Relaxed point defects in InSbO4 (P2/c)

Each is one defect in a periodic cell, named by the atoms that it adds and removes. Nearby atoms may have rearranged, and its site needn't be the most stable one. Unless it was free, the lattice is the bulk crystal's, which may come from another functional.

One O vacancy (In16O63Sb16, charge +2), loosely relaxed in r2SCAN:
95
Lattice="9.6315 -5.7632 -0.1655 -9.6315 -5.7632 0.1655 0.359 -5.7632 -10.4527" pbc="T T T"
O 4.164 -12.025 -10.241
O -0.8 -6.482 -10.199
O -0.706 -12.093 -10.112
O -5.549 -12.081 -10.026
O 3.941 -9.308 -10.023
O -0.842 -15.081 -9.911
O -0.936 -9.353 -9.932
O -5.922 -9.369 -9.703
Sb 9.72 -10.831 -9.424
In 2.831 -13.221 -9.23
Sb 0.305 -10.599 -9.152
Sb 5.175 -10.566 -9.248
In 2.73 -7.675 -9.202
In -2.105 -13.37 -9.08
In -2.177 -7.753 -9.094
Sb -4.558 -10.6 -9.05
O 6.39 -9.313 -8.452
O 1.524 -9.323 -8.364
O 6.139 -12.103 -8.287
O 1.323 -12.122 -8.197
O -3.354 -9.337 -8.237
O 1.349 -6.205 -8.207
O -3.536 -12.085 -8.095
O 4.015 -10.976 -7.623
O -0.797 -10.975 -7.498
O -0.819 -5.201 -7.513
O -0.917 -13.773 -7.359
O -5.672 -10.959 -7.393
O 3.81 -7.958 -7.406
O -5.849 -7.97 -7.251
O -0.971 -7.949 -7.346
In 2.644 -9.635 -6.582
In 7.438 -9.613 -6.645
Sb 5.022 -6.693 -6.602
Sb 0.232 -12.458 -6.529
In -2.173 -9.632 -6.485
Sb -4.59 -6.679 -6.457
Sb 0.225 -6.687 -6.512
In -6.871 -9.637 -6.272
O 6.268 -7.948 -5.85
O 1.48 -13.765 -5.807
O 1.466 -7.938 -5.762
O 6.042 -10.944 -5.667
O -3.368 -7.951 -5.686
O 1.249 -10.966 -5.578
O 1.231 -5.148 -5.617
O -3.588 -10.946 -5.505
O 3.923 -6.299 -4.954
O -0.868 -12.108 -4.883
O -0.866 -6.32 -4.878
O 3.734 -9.315 -4.796
O -5.706 -6.323 -4.815
O -1.068 -9.31 -4.716
O -1.063 -3.561 -4.722
O -5.822 -9.273 -4.556
In 7.361 -7.684 -4.065
Sb 4.939 -10.596 -4.001
Sb 0.136 -10.588 -3.927
In 2.557 -7.671 -3.948
In -2.273 -7.643 -3.882
Sb 0.143 -4.825 -3.908
Sb -4.635 -10.597 -3.823
In -7.073 -7.644 -3.791
O 6.16 -9.325 -3.227
O -3.426 -9.316 -3.063
O 1.348 -9.325 -3.118
O 5.998 -6.345 -3.06
O 1.379 -3.56 -3.146
O 1.164 -12.098 -2.984
O 1.167 -6.331 -2.953
O -3.672 -6.325 -2.873
O 3.891 -5.183 -2.351
O -0.965 -10.978 -2.272
O -0.956 -5.198 -2.263
O -5.797 -5.178 -2.172
O -1.146 -7.969 -2.095
O 3.618 -7.942 -2.13
O -1.174 -2.256 -2.131
O -5.989 -7.953 -1.995
Sb 4.899 -6.683 -1.418
In 2.48 -3.875 -1.353
Sb 0.047 -0.994 -1.388
In -2.351 -9.596 -1.287
In 2.432 -9.619 -1.322
Sb 0.057 -6.694 -1.297
In -2.38 -3.896 -1.28
Sb -4.776 -6.683 -1.217
O 6.02 -8.014 -0.602
O 1.248 -2.219 -0.524
O 1.238 -7.979 -0.42
O -3.532 -7.941 -0.427
O 5.939 -5.189 -0.437
O 0.992 -10.989 -0.332
O 1.088 -5.211 -0.331
O -3.803 -5.167 -0.243

One O vacancy (In16O63Sb16, charge +1, atomic moments summing to 0.7 μB), relaxed in r2SCAN:
95
Lattice="9.6315 -5.7632 -0.1655 -9.6315 -5.7632 0.1655 0.359 -5.7632 -10.4527" pbc="T T T"
O 4.143 -12.035 -10.236
O -0.722 -12.079 -10.118
O -0.694 -6.339 -10.107
O -5.531 -12.087 -10.018
O 3.93 -9.311 -10.022
O -0.934 -15.063 -9.945
O -0.914 -9.328 -9.928
O -5.896 -9.367 -9.722
Sb 0.274 -16.376 -9.173
In 2.809 -13.256 -9.234
Sb 0.304 -10.601 -9.152
Sb 5.157 -10.572 -9.241
In 2.72 -7.672 -9.193
In -2.11 -13.401 -9.098
Sb -4.534 -10.592 -9.055
In -2.096 -7.664 -9.104
O 1.535 -9.349 -8.36
O 6.358 -9.315 -8.433
O 6.123 -12.107 -8.287
O -3.323 -9.313 -8.277
O 1.31 -12.139 -8.207
O 1.367 -6.312 -8.161
O -3.51 -12.082 -8.098
O 4 -10.983 -7.615
O -0.801 -10.981 -7.502
O -0.827 -5.236 -7.491
O -0.924 -13.781 -7.363
O -5.644 -10.956 -7.398
O 3.829 -7.972 -7.403
O -5.858 -7.978 -7.256
O -0.98 -7.981 -7.329
In 7.457 -9.637 -6.652
In 2.638 -9.632 -6.571
Sb 5.035 -6.702 -6.608
Sb 0.222 -12.464 -6.537
In -2.186 -9.632 -6.506
Sb -4.603 -6.689 -6.461
Sb 0.226 -6.702 -6.533
In -6.918 -9.653 -6.322
O 1.465 -13.77 -5.811
O 6.285 -7.953 -5.847
O 6.039 -10.953 -5.671
O -3.384 -7.961 -5.686
O 1.451 -7.961 -5.743
O 1.243 -10.977 -5.582
O 1.235 -5.169 -5.601
O -3.587 -10.95 -5.506
O 3.93 -6.32 -4.958
O -0.877 -12.114 -4.891
O -0.863 -6.34 -4.874
O 3.741 -9.321 -4.791
O -5.71 -6.332 -4.813
O -1.083 -9.333 -4.72
O -1.07 -3.57 -4.708
O -5.855 -9.297 -4.587
Sb 4.949 -10.602 -4.004
In 2.55 -7.672 -3.951
In 7.371 -7.683 -4.048
Sb 0.132 -10.6 -3.925
In -2.275 -7.658 -3.892
Sb 0.141 -4.841 -3.913
Sb -4.654 -10.6 -3.834
In -7.094 -7.655 -3.799
O 6.164 -9.328 -3.22
O -3.446 -9.32 -3.065
O 1.35 -9.33 -3.134
O 5.984 -6.344 -3.061
O 1.369 -3.57 -3.148
O 1.139 -12.113 -2.987
O -3.673 -6.333 -2.882
O 1.164 -6.337 -2.945
O 3.875 -5.183 -2.354
O -0.971 -10.962 -2.275
O -0.957 -5.187 -2.259
O -5.794 -5.181 -2.185
O -1.156 -7.962 -2.108
O 3.624 -7.944 -2.134
O -1.184 -2.207 -2.085
O -5.999 -7.951 -2.008
Sb 4.892 -6.678 -1.411
In 2.463 -3.866 -1.352
In -2.36 -9.606 -1.286
In 2.441 -9.622 -1.339
Sb 0.043 -6.694 -1.298
In -2.37 -3.872 -1.264
Sb 0.048 -0.942 -1.325
Sb -4.786 -6.68 -1.223
O 6.047 -7.979 -0.588
O 1.249 -2.22 -0.52
O 1.063 -10.979 -0.382
O 1.226 -7.984 -0.435
O -3.555 -7.939 -0.442
O 5.911 -5.187 -0.437
O -3.8 -5.156 -0.262
O 1.082 -5.215 -0.331

One Sb vacancy (In16O64Sb15, charge -5), loosely relaxed in r2SCAN:
95
Lattice="9.6315 -5.7632 -0.1655 -9.6315 -5.7632 0.1655 0.359 -5.7632 -10.4527" pbc="T T T"
O 8.708 -12.037 -10.577
O 4.033 -12.087 -10.174
O -0.728 -12.003 -10.085
O -0.874 -14.846 -10.038
O -5.429 -12.104 -9.982
O 3.858 -9.284 -9.989
O -5.672 -9.338 -9.863
O -0.908 -9.254 -9.908
In -2.067 -13.495 -9.156
Sb 5.053 -10.571 -9.216
In 2.564 -7.417 -9.237
In 2.695 -13.495 -9.137
Sb -4.424 -10.57 -9.077
Sb 0.314 -10.528 -9.147
In -1.936 -7.417 -9.057
O 1.536 -9.252 -8.386
O 6.297 -9.337 -8.428
O 6.058 -12.104 -8.309
O -3.229 -9.285 -8.302
O 1.493 -14.83 -8.242
O 1.359 -12 -8.206
O -3.405 -12.087 -8.118
O 1.552 -6.271 -7.882
O -0.773 -10.946 -7.499
O 3.999 -10.914 -7.533
O 3.858 -7.935 -7.469
O -5.487 -10.918 -7.401
O -1.063 -5.48 -7.38
O -1.07 -13.669 -7.263
O -0.883 -8.081 -7.34
O -5.759 -7.948 -7.177
In 7.545 -9.69 -6.725
Sb 5.079 -6.705 -6.65
Sb 0.269 -12.478 -6.595
In 2.618 -9.516 -6.603
Sb 0.221 -6.651 -6.56
In -7.116 -9.746 -6.523
In -2.162 -9.621 -6.524
Sb -4.583 -6.672 -6.436
O 6.254 -8.002 -5.838
O 1.419 -13.724 -5.708
O 6.043 -10.936 -5.657
O 1.398 -7.976 -5.659
O -3.329 -7.941 -5.667
O 1.267 -10.942 -5.632
O -3.533 -10.988 -5.474
O 1.208 -5.189 -5.476
O 3.96 -6.374 -4.975
O -0.869 -12.099 -4.949
O 3.734 -9.325 -4.789
O -0.855 -6.403 -4.779
O -5.686 -6.348 -4.767
O -5.908 -9.392 -4.668
O -1.083 -9.369 -4.722
O -1.1 -3.607 -4.691
In 7.387 -7.662 -4.089
Sb 0.171 -10.641 -3.976
Sb 4.951 -10.597 -4.003
In -2.269 -7.723 -3.854
In 2.516 -7.663 -3.918
Sb 0.1 -4.878 -3.864
Sb -4.68 -10.63 -3.838
In -7.091 -7.723 -3.819
O 6.168 -9.325 -3.218
O 1.126 -12.166 -3.06
O 1.371 -9.37 -3.15
O 1.355 -3.608 -3.118
O -3.452 -9.392 -3.007
O 5.942 -6.374 -3.03
O -3.674 -6.348 -2.906
O 1.141 -6.337 -2.89
O -0.937 -10.951 -2.363
O 3.803 -5.224 -2.368
O 3.645 -8.001 -2.166
O -5.773 -5.172 -2.183
O -0.996 -5.178 -2.208
O -1.128 -2.213 -2.182
O -1.149 -7.961 -2.128
O -6.032 -7.94 -2.005
Sb 4.821 -6.705 -1.355
In 2.355 -9.691 -1.281
In 2.433 -3.858 -1.315
Sb 0.048 -0.889 -1.28
In -2.247 -9.746 -1.152
Sb -4.778 -6.67 -1.237
Sb 0.003 -6.713 -1.245
In -2.348 -3.752 -1.239
O 1.335 -7.91 -0.573
O -3.603 -7.947 -0.497
O 6.042 -7.935 -0.537
O 1.153 -2.318 -0.501
O 5.754 -5.154 -0.44
O -8.299 -5.48 -0.295
O 1.044 -5.183 -0.341
O -3.73 -5.15 -0.306

One Sb vacancy (In16O64Sb15, charge -4, atomic moments summing to 0.8 μB), loosely relaxed in r2SCAN:
95
Lattice="9.6315 -5.7632 -0.1655 -9.6315 -5.7632 0.1655 0.359 -5.7632 -10.4527" pbc="T T T"
O 8.702 -12.002 -10.575
O 4.042 -12.076 -10.185
O -0.81 -14.814 -10.058
O -0.718 -12.029 -10.084
O -5.42 -12.113 -9.984
O 3.869 -9.279 -9.987
O -0.91 -9.266 -9.91
O -5.709 -9.347 -9.84
In 2.71 -13.462 -9.158
Sb 5.06 -10.568 -9.215
In 2.571 -7.419 -9.224
In -2.082 -13.461 -9.133
Sb -4.431 -10.568 -9.078
Sb 0.314 -10.535 -9.147
In -1.942 -7.419 -9.069
O 6.338 -9.347 -8.453
O 1.539 -9.266 -8.384
O 6.049 -12.112 -8.307
O -3.241 -9.28 -8.305
O 1.439 -14.81 -8.23
O 1.348 -12.028 -8.206
O -3.414 -12.075 -8.106
O 1.559 -6.239 -7.883
O -0.781 -10.947 -7.503
O 3.996 -10.923 -7.541
O 3.864 -7.94 -7.466
O -5.5 -10.918 -7.404
O -1.054 -5.458 -7.384
O -1.056 -13.684 -7.28
O -0.887 -8.071 -7.35
O -5.791 -7.962 -7.195
In 7.532 -9.695 -6.704
Sb 0.25 -12.467 -6.585
In 2.62 -9.521 -6.6
Sb 5.075 -6.703 -6.641
Sb 0.218 -6.644 -6.565
In -7.1 -9.774 -6.512
In -2.168 -9.611 -6.528
Sb -4.597 -6.686 -6.439
O 1.43 -13.735 -5.756
O 6.26 -7.999 -5.84
O 6.034 -10.946 -5.659
O 1.4 -7.969 -5.672
O -3.344 -7.947 -5.665
O 1.26 -10.945 -5.632
O -3.539 -10.982 -5.475
O 1.205 -5.181 -5.481
O 3.955 -6.367 -4.973
O -0.875 -12.101 -4.944
O 3.734 -9.333 -4.787
O -5.694 -6.359 -4.773
O -0.856 -6.402 -4.776
O -5.91 -9.387 -4.672
O -1.085 -9.366 -4.723
O -1.095 -3.598 -4.686
In 7.384 -7.667 -4.078
Sb 0.169 -10.636 -3.972
Sb 4.951 -10.608 -4.003
In 2.52 -7.667 -3.928
Sb 0.101 -4.874 -3.867
Sb -4.68 -10.622 -3.838
In -7.1 -7.726 -3.827
In -2.26 -7.726 -3.846
O 1.366 -9.361 -3.153
O 6.169 -9.333 -3.22
O 1.125 -12.165 -3.063
O 1.356 -3.604 -3.118
O -3.451 -9.387 -3.003
O 5.946 -6.367 -3.033
O -3.667 -6.359 -2.901
O 1.144 -6.34 -2.895
O -0.935 -10.944 -2.358
O 3.808 -5.219 -2.367
O 3.64 -7.999 -2.164
O -5.763 -5.183 -2.18
O -0.99 -5.183 -2.208
O -1.131 -2.206 -2.167
O -1.161 -7.974 -2.08
O -6.017 -7.947 -2.007
Sb 4.824 -6.703 -1.365
In 2.368 -9.695 -1.301
Sb 0.02 -6.704 -1.253
In 2.438 -3.848 -1.312
Sb 0.052 -0.882 -1.275
In -2.264 -9.776 -1.162
Sb -4.763 -6.686 -1.233
In -2.351 -3.758 -1.241
O 1.324 -7.923 -0.556
O -3.57 -7.963 -0.478
O 6.037 -7.939 -0.54
O 1.157 -2.308 -0.491
O 5.767 -5.155 -0.438
O -8.308 -5.46 -0.291
O -3.726 -5.16 -0.299
O 1.051 -5.185 -0.337

One In vacancy (In15O64Sb16, charge -3), loosely relaxed in r2SCAN:
95
Lattice="9.6315 -5.7632 -0.1655 -9.6315 -5.7632 0.1655 0.359 -5.7632 -10.4527" pbc="T T T"
O 4.136 -12.045 -10.249
O -0.73 -12.092 -10.121
O -0.692 -6.359 -10.105
O -0.963 -15.13 -9.953
O -5.504 -12.129 -10.01
O 3.924 -9.309 -10.013
O -0.878 -9.343 -9.919
O -5.609 -9.327 -9.832
Sb 0.304 -16.354 -9.158
Sb 5.111 -10.647 -9.25
In 2.724 -7.671 -9.191
In -2.093 -13.448 -9.127
Sb -4.487 -10.59 -9.059
Sb 0.336 -10.648 -9.132
In -2.092 -7.686 -9.092
O 6.326 -9.343 -8.466
O 1.428 -15.092 -8.387
O 1.524 -9.31 -8.371
O 6.177 -12.094 -8.264
O -3.219 -9.368 -8.266
O 1.32 -6.367 -8.208
O -3.493 -12.124 -8.113
O 1.312 -12.047 -8.136
O -0.839 -10.941 -7.476
O 4.086 -10.897 -7.537
O -0.827 -5.227 -7.503
O -5.597 -10.966 -7.403
O 3.81 -7.96 -7.392
O -1.049 -13.715 -7.301
O -0.97 -7.964 -7.304
O -5.73 -7.96 -7.237
In 7.42 -9.647 -6.677
Sb 0.224 -12.448 -6.572
In 2.624 -9.652 -6.601
In -6.988 -9.473 -6.588
Sb 5.032 -6.691 -6.624
In -2.169 -9.615 -6.462
Sb -4.606 -6.708 -6.464
Sb 0.246 -6.673 -6.547
O 6.242 -7.97 -5.827
O 1.399 -13.726 -5.729
O 1.449 -7.96 -5.749
O -3.329 -7.941 -5.652
O 6.058 -10.976 -5.629
O 1.239 -10.941 -5.563
O 1.247 -5.154 -5.618
O -3.577 -10.965 -5.492
O 3.946 -6.37 -4.955
O -0.876 -12.094 -4.883
O -0.857 -6.336 -4.891
O 3.736 -9.332 -4.806
O -5.705 -6.333 -4.767
O -5.93 -9.362 -4.663
O -1.065 -9.33 -4.675
O -1.096 -3.581 -4.714
Sb 4.933 -10.601 -3.988
In 7.36 -7.664 -4.047
Sb -4.705 -10.609 -3.855
Sb 0.162 -10.61 -3.91
In 2.541 -7.697 -3.949
In -2.272 -7.633 -3.882
Sb 0.155 -4.839 -3.944
In -7.085 -7.698 -3.816
O 6.185 -9.345 -3.218
O 1.387 -9.363 -3.103
O -3.479 -9.33 -3.09
O 1.352 -3.57 -3.126
O 1.142 -12.136 -2.976
O 1.161 -6.334 -2.999
O 5.964 -6.331 -3.05
O -3.686 -6.336 -2.875
O 3.848 -5.178 -2.369
O -0.968 -10.967 -2.274
O -0.972 -5.215 -2.303
O 3.689 -7.963 -2.203
O -1.215 -7.942 -2.113
O -5.791 -5.153 -2.149
O -1.152 -2.208 -2.103
O -5.993 -7.959 -2.016
Sb 4.864 -6.684 -1.362
In -2.373 -9.616 -1.303
Sb 0.063 -6.709 -1.302
In -2.332 -3.885 -1.255
In 2.465 -3.889 -1.331
Sb 0.056 -0.927 -1.306
In 2.445 -9.472 -1.178
Sb -4.791 -6.672 -1.218
O 6.136 -7.951 -0.631
O -3.574 -7.964 -0.461
O 1.189 -7.959 -0.529
O 5.925 -5.177 -0.455
O 1.279 -2.197 -0.537
O 1.053 -10.965 -0.363
O 1 -5.133 -0.394
O -3.717 -5.228 -0.262

One In vacancy (In15O64Sb16, charge -2, atomic moments summing to 0.8 μB), loosely relaxed in r2SCAN:
95
Lattice="9.6315 -5.7632 -0.1655 -9.6315 -5.7632 0.1655 0.359 -5.7632 -10.4527" pbc="T T T"
O 4.135 -12.042 -10.247
O -0.731 -12.095 -10.121
O -0.692 -6.365 -10.113
O -0.931 -15.116 -9.965
O -5.512 -12.114 -10.009
O 3.927 -9.305 -10.015
O -0.89 -9.349 -9.916
O -5.648 -9.322 -9.793
Sb 5.112 -10.643 -9.252
Sb 0.299 -16.373 -9.174
In 2.724 -7.676 -9.191
In -2.088 -13.452 -9.121
Sb 0.336 -10.643 -9.132
In -2.096 -7.689 -9.097
Sb -4.482 -10.61 -9.042
O 6.338 -9.35 -8.469
O 1.467 -15.086 -8.427
O 1.521 -9.306 -8.37
O 6.177 -12.096 -8.264
O -3.253 -9.353 -8.252
O 1.328 -6.352 -8.209
O -3.492 -12.13 -8.104
O 1.313 -12.045 -8.14
O -0.844 -10.944 -7.481
O 4.085 -10.905 -7.537
O -0.804 -5.207 -7.509
O -5.602 -10.966 -7.4
O 3.811 -7.962 -7.393
O -1.015 -13.734 -7.314
O -0.978 -7.956 -7.308
O -5.749 -7.948 -7.26
In 7.426 -9.642 -6.674
Sb 0.228 -12.444 -6.572
In 2.623 -9.651 -6.6
In -6.987 -9.504 -6.559
Sb 5.032 -6.698 -6.614
In -2.168 -9.617 -6.462
Sb -4.59 -6.692 -6.462
Sb 0.247 -6.677 -6.548
O 1.426 -13.724 -5.752
O 6.25 -7.971 -5.83
O 1.449 -7.96 -5.749
O -3.342 -7.947 -5.655
O 6.066 -10.972 -5.626
O 1.24 -10.942 -5.562
O 1.248 -5.156 -5.619
O -3.579 -10.967 -5.493
O 3.943 -6.368 -4.952
O -0.872 -12.099 -4.886
O -0.858 -6.333 -4.894
O 3.733 -9.333 -4.802
O -5.699 -6.337 -4.779
O -5.92 -9.356 -4.667
O -1.067 -9.328 -4.677
O -1.088 -3.576 -4.717
Sb 4.935 -10.598 -3.988
In 7.36 -7.664 -4.048
Sb -4.7 -10.608 -3.853
Sb 0.157 -10.609 -3.912
In 2.539 -7.696 -3.95
In -2.272 -7.635 -3.882
Sb 0.153 -4.837 -3.943
In -7.083 -7.697 -3.815
O 6.177 -9.339 -3.215
O 1.378 -9.357 -3.1
O -3.476 -9.327 -3.088
O 1.355 -3.571 -3.13
O 1.145 -12.133 -2.98
O 1.156 -6.338 -2.987
O 5.96 -6.336 -3.047
O -3.686 -6.333 -2.872
O 3.847 -5.179 -2.37
O -0.966 -10.969 -2.273
O -0.98 -5.211 -2.306
O 3.662 -7.962 -2.178
O -1.202 -7.948 -2.11
O -5.792 -5.154 -2.147
O -1.162 -2.209 -2.1
O -5.993 -7.96 -2.016
Sb 4.86 -6.68 -1.362
In -2.374 -9.617 -1.303
Sb 0.047 -6.693 -1.304
In -2.337 -3.88 -1.257
In 2.465 -3.888 -1.332
Sb 0.057 -0.936 -1.317
In 2.444 -9.503 -1.205
Sb -4.791 -6.677 -1.218
O 6.104 -7.97 -0.617
O -3.566 -7.955 -0.457
O 1.204 -7.948 -0.506
O 5.931 -5.181 -0.452
O 1.277 -2.199 -0.537
O 1.058 -10.966 -0.365
O 1.002 -5.141 -0.395
O -3.74 -5.208 -0.256

One interstitial O atom (In16O65Sb16, charge -2), loosely relaxed in r2SCAN:
97
Lattice="9.6315 -5.7632 -0.1655 -9.6315 -5.7632 0.1655 0.359 -5.7632 -10.4527" pbc="T T T"
O -5.469 -12.122 -10.155
O -0.675 -12.093 -10.069
O 4.098 -12.093 -10.131
O -0.723 -6.322 -10.108
O 3.92 -9.312 -9.974
O -0.879 -15.094 -9.917
O -5.699 -9.316 -9.889
O -0.874 -9.314 -9.933
In 2.721 -13.478 -9.17
Sb 5.13 -10.592 -9.192
Sb 0.314 -16.376 -9.105
In -2.075 -13.431 -9.096
Sb -4.523 -10.637 -9.106
Sb 0.331 -10.58 -9.118
In -2.081 -7.697 -9.054
In 2.792 -7.563 -9.144
O 1.55 -9.307 -8.352
O 6.381 -9.335 -8.445
O 1.555 -15.135 -8.299
O -3.258 -9.395 -8.313
O 1.374 -12.092 -8.197
O 6.152 -12.106 -8.246
O 1.206 -6.43 -8.196
O -3.47 -12.092 -8.103
O -5.941 -11.291 -7.849
O 4.041 -10.959 -7.538
O -0.82 -5.199 -7.465
O -0.748 -10.961 -7.439
O 3.879 -8.016 -7.373
O -0.956 -13.714 -7.311
O -5.762 -7.979 -7.246
O -1.055 -8.002 -7.232
In 2.652 -9.598 -6.569
In 7.46 -9.6 -6.639
Sb 5.033 -6.634 -6.614
Sb 0.317 -12.482 -6.533
Sb 0.187 -6.719 -6.504
In -2.36 -9.796 -6.4
In -6.778 -9.739 -6.392
Sb -4.57 -6.703 -6.432
O -4.607 -10.389 -6.14
O 6.21 -8.017 -5.881
O 1.561 -13.76 -5.81
O 6.075 -10.959 -5.662
O 1.463 -7.94 -5.725
O 1.325 -10.959 -5.57
O -3.367 -7.973 -5.623
O 1.238 -5.196 -5.581
O -2.963 -11.367 -4.905
O 4.02 -6.437 -4.876
O -0.6 -12.267 -4.788
O 3.719 -9.349 -4.758
O -5.656 -6.356 -4.775
O -0.878 -6.331 -4.841
O -1.019 -9.353 -4.733
O -1.092 -3.553 -4.686
O -6.048 -9.423 -4.391
In 7.308 -7.527 -4.092
Sb 4.985 -10.583 -4.014
Sb -4.577 -10.628 -3.9
Sb 0.187 -10.62 -3.922
In -2.222 -7.708 -3.867
In 2.559 -7.657 -3.923
Sb 0.145 -4.808 -3.913
In -7.105 -7.673 -3.788
O 6.186 -9.289 -3.245
O 1.356 -9.309 -3.122
O 1.27 -3.505 -3.056
O -3.465 -9.288 -3.014
O 1.253 -12.042 -2.876
O -3.603 -6.319 -2.906
O 1.157 -6.314 -2.95
O 5.989 -6.33 -2.856
O -0.923 -10.943 -2.261
O 3.864 -5.2 -2.323
O -5.724 -5.176 -2.2
O -0.966 -5.178 -2.247
O -1.15 -7.957 -2.059
O 3.633 -7.975 -2.129
O -1.179 -2.152 -2.109
O -5.961 -7.947 -2.017
In 2.458 -9.663 -1.356
In -2.356 -9.671 -1.251
Sb -4.704 -6.7 -1.277
Sb 0.056 -6.663 -1.288
Sb 4.835 -6.682 -1.333
In -2.359 -3.802 -1.279
In 2.505 -3.847 -1.347
Sb 0.063 -0.931 -1.286
O 1.266 -7.956 -0.515
O 6.061 -7.964 -0.54
O 1.293 -2.18 -0.478
O -3.506 -7.966 -0.445
O 5.865 -5.179 -0.368
O 1.069 -10.957 -0.302
O -3.712 -5.194 -0.287
O 1.067 -5.168 -0.336

One interstitial O atom (In16O65Sb16, charge -1, atomic moments summing to 0.9 μB), loosely relaxed in r2SCAN:
97
Lattice="9.6315 -5.7632 -0.1655 -9.6315 -5.7632 0.1655 0.359 -5.7632 -10.4527" pbc="T T T"
O -5.514 -12.1 -10.113
O -0.682 -12.103 -10.08
O 4.094 -12.104 -10.128
O -0.721 -6.324 -10.111
O 3.915 -9.329 -9.987
O -0.887 -15.097 -9.904
O -5.702 -9.314 -9.872
O -0.874 -9.324 -9.942
In 2.719 -13.474 -9.157
Sb 5.126 -10.599 -9.187
In 2.742 -7.619 -9.189
Sb 0.316 -16.38 -9.114
In -2.076 -13.436 -9.09
Sb -4.505 -10.621 -9.106
Sb 0.32 -10.6 -9.132
In -2.078 -7.685 -9.078
O 1.538 -9.331 -8.357
O 6.363 -9.339 -8.419
O 1.538 -15.122 -8.312
O -3.231 -9.388 -8.334
O -3.53 -12.153 -8.176
O 1.357 -12.105 -8.184
O 6.149 -12.115 -8.246
O 1.252 -6.405 -8.197
O -5.879 -11.167 -7.703
O -0.766 -10.975 -7.455
O 4.026 -10.983 -7.543
O -0.806 -5.204 -7.469
O 3.829 -8.043 -7.421
O -0.96 -13.731 -7.309
O -1.013 -7.99 -7.275
O -5.75 -8.017 -7.228
Sb 4.986 -6.705 -6.686
In 2.629 -9.634 -6.569
In 7.463 -9.61 -6.632
Sb 0.286 -12.484 -6.525
Sb 0.208 -6.71 -6.508
In -6.877 -9.705 -6.389
In -2.226 -9.689 -6.441
Sb -4.568 -6.71 -6.428
O -4.266 -10.549 -6.191
O 6.269 -7.908 -5.883
O 1.528 -13.754 -5.78
O 6.064 -10.949 -5.66
O 1.487 -7.934 -5.741
O 1.298 -10.972 -5.566
O -3.348 -7.967 -5.624
O 1.24 -5.198 -5.57
O 4.038 -6.382 -4.92
O -0.881 -6.333 -4.855
O -0.696 -12.207 -4.813
O -2.934 -11.098 -4.766
O 3.748 -9.33 -4.79
O -5.668 -6.356 -4.779
O -0.964 -9.284 -4.726
O -1.091 -3.55 -4.682
O -5.932 -9.394 -4.513
In 7.313 -7.555 -4.061
Sb 4.971 -10.593 -4.006
Sb 0.181 -10.605 -3.915
In 2.578 -7.652 -3.94
Sb 0.134 -4.824 -3.911
Sb -4.599 -10.614 -3.78
In -7.089 -7.679 -3.786
In -2.239 -7.703 -3.842
O 6.18 -9.299 -3.244
O 1.386 -9.323 -3.131
O 1.323 -3.545 -3.101
O 1.156 -6.331 -2.956
O 1.214 -12.066 -2.904
O -3.522 -9.236 -2.922
O 5.972 -6.355 -2.863
O -3.627 -6.324 -2.889
O -0.944 -10.939 -2.265
O 3.844 -5.211 -2.313
O -5.753 -5.19 -2.2
O -0.961 -5.188 -2.248
O -1.15 -7.969 -2.052
O 3.635 -7.976 -2.139
O -1.182 -2.168 -2.105
O -5.989 -7.956 -2.002
In 2.459 -9.657 -1.347
Sb -4.735 -6.706 -1.252
Sb 0.063 -6.682 -1.291
Sb 4.832 -6.708 -1.314
In 2.474 -3.861 -1.339
In -2.36 -3.831 -1.28
Sb 0.05 -0.927 -1.298
In -2.358 -9.656 -1.223
O 1.268 -7.968 -0.506
O 6.062 -7.986 -0.549
O 1.261 -2.201 -0.506
O -3.532 -7.964 -0.42
O 5.862 -5.199 -0.366
O 1.062 -10.962 -0.316
O -3.737 -5.194 -0.298
O 1.071 -5.19 -0.337
